Relaxed structures from a DFT study of Sb on Si's site next to Zn on Si's site in Si (Fd-3m)

They can include metastable forms, forms that only their symmetry keeps from distorting, and reference structures, such as a clean host or a free molecule. Many lattices were held, and may come from another functional. Learned potentials proposed many of the starting structures, and made any amorphous part.

A supercell with the defect (1 Sb, 214 Si and 1 Zn atoms, charge -1), relaxed in r2SCAN:
216
Lattice="16.3327 0 0 0 0 16.3327 0 -16.3327 0" pbc="T T T"
Si 6.12 -15.658 0.675
Si 11.56 -15.654 0.679
Si 3.415 -12.918 0.68
Si 8.845 -12.93 0.68
Si 14.293 -12.921 0.679
Si 0.683 -10.203 0.68
Si 6.129 -10.205 0.682
Si 11.57 -10.205 0.679
Si 3.407 -7.485 0.682
Si 8.844 -7.49 0.682
Si 14.299 -7.48 0.673
Si 0.712 -4.776 0.681
Si 6.124 -4.768 0.682
Si 11.558 -4.775 0.678
Si 3.418 -2.072 0.685
Si 8.843 -2.044 0.681
Si 0.758 -15.553 0.778
Si 14.192 -2.117 0.779
Si 4.767 -14.292 2.04
Si 10.206 -14.289 2.042
Si 2.045 -11.564 2.042
Si 7.487 -11.569 2.042
Si 12.929 -11.566 2.042
Si 4.765 -8.846 2.041
Si 10.209 -8.846 2.041
Si 15.653 -8.843 2.041
Si 7.486 -6.125 2.041
Si 12.933 -6.127 2.038
Si 10.205 -3.405 2.041
Si 7.485 -0.68 2.042
Si 15.649 -14.254 2.077
Si 2.037 -6.139 2.055
Si 4.781 -3.397 2.057
Si 15.667 -3.433 2.054
Si 2.074 -0.693 2.056
Si 12.894 -0.676 2.078
Si 3.415 -15.653 3.415
Si 8.845 -15.653 3.403
Si 14.292 -15.654 3.411
Si 0.684 -12.908 3.425
Si 6.126 -12.931 3.402
Si 11.569 -12.93 3.402
Si 3.406 -10.206 3.405
Si 8.847 -10.208 3.403
Si 14.292 -10.205 3.402
Si 0.685 -7.498 3.414
Si 6.124 -7.486 3.403
Si 11.57 -7.486 3.401
Si 3.405 -4.766 3.401
Si 8.846 -4.767 3.404
Si 14.293 -4.775 3.414
Si 0.68 -2.041 3.404
Si 6.138 -2.045 3.416
Si 11.546 -2.045 3.425
Si 2.045 -14.29 4.768
Si 7.486 -14.29 4.763
Si 12.929 -14.289 4.765
Si 4.766 -11.569 4.763
Si 10.208 -11.569 4.763
Si 15.651 -11.557 4.774
Si 2.044 -8.851 4.77
Si 7.486 -8.846 4.763
Si 12.93 -8.847 4.762
Si 4.764 -6.124 4.764
Si 10.209 -6.126 4.762
Si 15.655 -6.134 4.771
Si 2.044 -3.404 4.763
Si 7.491 -3.405 4.771
Si 12.93 -3.405 4.767
Si 4.774 -0.683 4.773
Si 10.196 -0.68 4.775
Si 15.655 -0.682 4.769
Si 0.683 -15.652 6.129
Si 6.128 -15.651 6.129
Si 11.568 -15.653 6.127
Si 3.405 -12.928 6.127
Si 8.847 -12.93 6.125
Si 14.291 -12.93 6.126
Si 0.684 -10.207 6.126
Si 6.125 -10.208 6.126
Si 11.569 -10.208 6.124
Si 3.404 -7.484 6.127
Si 8.846 -7.486 6.125
Si 14.289 -7.49 6.127
Si 0.681 -4.764 6.127
Si 6.123 -4.765 6.127
Si 11.567 -4.767 6.126
Si 3.403 -2.042 6.128
Si 8.844 -2.044 6.127
Si 14.291 -2.044 6.129
Si 4.764 -14.292 7.487
Si 10.208 -14.29 7.485
Si 15.652 -14.29 7.487
Si 2.044 -11.561 7.481
Si 7.485 -11.569 7.486
Si 12.929 -11.569 7.485
Si 15.653 -8.854 7.477
Si 4.765 -8.845 7.487
Si 10.208 -8.847 7.485
Si 2.044 -6.123 7.488
Si 7.484 -6.125 7.487
Si 12.93 -6.125 7.485
Si 4.763 -3.405 7.489
Si 10.2 -3.405 7.48
Si 15.654 -3.403 7.49
Si 2.042 -0.682 7.491
Si 7.492 -0.681 7.479
Si 12.93 -0.68 7.487
Si 3.405 -15.652 8.849
Si 8.842 -15.651 8.843
Si 0.684 -12.918 8.834
Si 6.123 -12.93 8.848
Si 11.569 -12.931 8.846
Si 3.404 -10.206 8.849
Si 8.846 -10.208 8.847
Si 14.289 -10.205 8.842
Si 0.68 -7.502 8.831
Si 11.568 -7.486 8.847
Si 8.844 -4.765 8.848
Si 14.289 -4.768 8.847
Si 6.138 -2.041 8.833
Si 11.556 -2.045 8.833
Si 14.297 -15.659 8.852
Si 6.121 -7.483 8.85
Si 3.395 -4.756 8.856
Si 0.682 -2.044 8.855
Si 2.036 -14.276 10.192
Si 7.484 -14.292 10.208
Si 12.932 -14.292 10.204
Si 4.763 -11.569 10.208
Si 10.208 -11.57 10.206
Si 15.655 -11.56 10.197
Si 2.045 -8.844 10.208
Si 7.484 -8.845 10.207
Si 12.93 -8.846 10.206
Si 4.76 -6.121 10.211
Si 10.207 -6.124 10.207
Si 15.66 -6.147 10.184
Si 2.038 -3.4 10.227
Si 7.483 -3.405 10.208
Si 12.914 -3.397 10.19
Si 4.783 -0.689 10.188
Si 10.199 -0.683 10.198
Si 15.655 -0.683 10.219
Si 6.122 -15.652 11.566
Si 11.556 -15.653 11.556
Si 0.709 -15.65 11.555
Si 3.404 -12.933 11.567
Si 8.844 -12.928 11.566
Si 14.292 -12.918 11.556
Si 0.681 -10.205 11.568
Si 6.123 -10.207 11.568
Si 11.566 -10.206 11.565
Si 3.395 -7.477 11.576
Si 8.844 -7.484 11.568
Si 14.289 -7.485 11.565
Si 0.648 -4.782 11.551
Si 6.115 -4.757 11.576
Si 11.57 -4.766 11.566
Si 14.286 -2.072 11.553
Si 3.417 -2.012 11.555
Si 8.843 -2.042 11.569
Si 4.779 -14.277 12.935
Si 10.203 -14.29 12.927
Si 15.666 -14.276 12.898
Si 2.044 -11.568 12.927
Si 7.491 -11.562 12.927
Si 12.93 -11.564 12.926
Si 10.201 -8.852 12.927
Si 4.763 -8.844 12.927
Si 15.654 -8.841 12.928
Si 2.039 -6.105 12.932
Si 7.483 -6.123 12.927
Si 12.916 -6.14 12.935
Si 4.745 -3.4 12.933
Si 10.208 -3.404 12.927
Si 15.631 -3.433 12.894
Si 2.071 -0.659 12.901
Si 7.48 -0.682 12.929
Si 12.915 -0.693 12.898
Zn 0.85 -2.216 14.119
Si 14.193 -15.553 14.214
Si 8.842 -15.652 14.289
Si 3.417 -15.65 14.262
Si 0.68 -12.928 14.291
Si 6.137 -12.918 14.287
Si 11.546 -12.908 14.287
Si 3.403 -10.205 14.291
Si 8.845 -10.207 14.288
Si 14.291 -10.203 14.288
Si 0.683 -7.478 14.289
Si 6.14 -7.502 14.291
Si 11.557 -7.498 14.286
Si 3.42 -4.782 14.323
Si 8.844 -4.764 14.29
Si 14.29 -4.777 14.259
Si 6.116 -2.044 14.29
Si 11.568 -2.041 14.291
Si 2.074 -14.275 15.638
Si 4.774 -11.56 15.649
Si 15.655 -11.562 15.649
Si 2.043 -8.841 15.65
Si 4.787 -6.147 15.644
Si 10.2 -6.134 15.649
Si 15.657 -6.111 15.647
Si 12.917 -3.433 15.637
Si 4.753 -0.683 15.65
Si 10.202 -0.682 15.649
Sb 15.702 -0.728 15.602
Si 7.484 -14.29 15.652
Si 12.894 -14.254 15.655
Si 10.197 -11.557 15.653
Si 7.494 -8.854 15.651
Si 12.931 -8.843 15.651
Si 2.076 -3.432 15.671
Si 7.481 -3.403 15.65
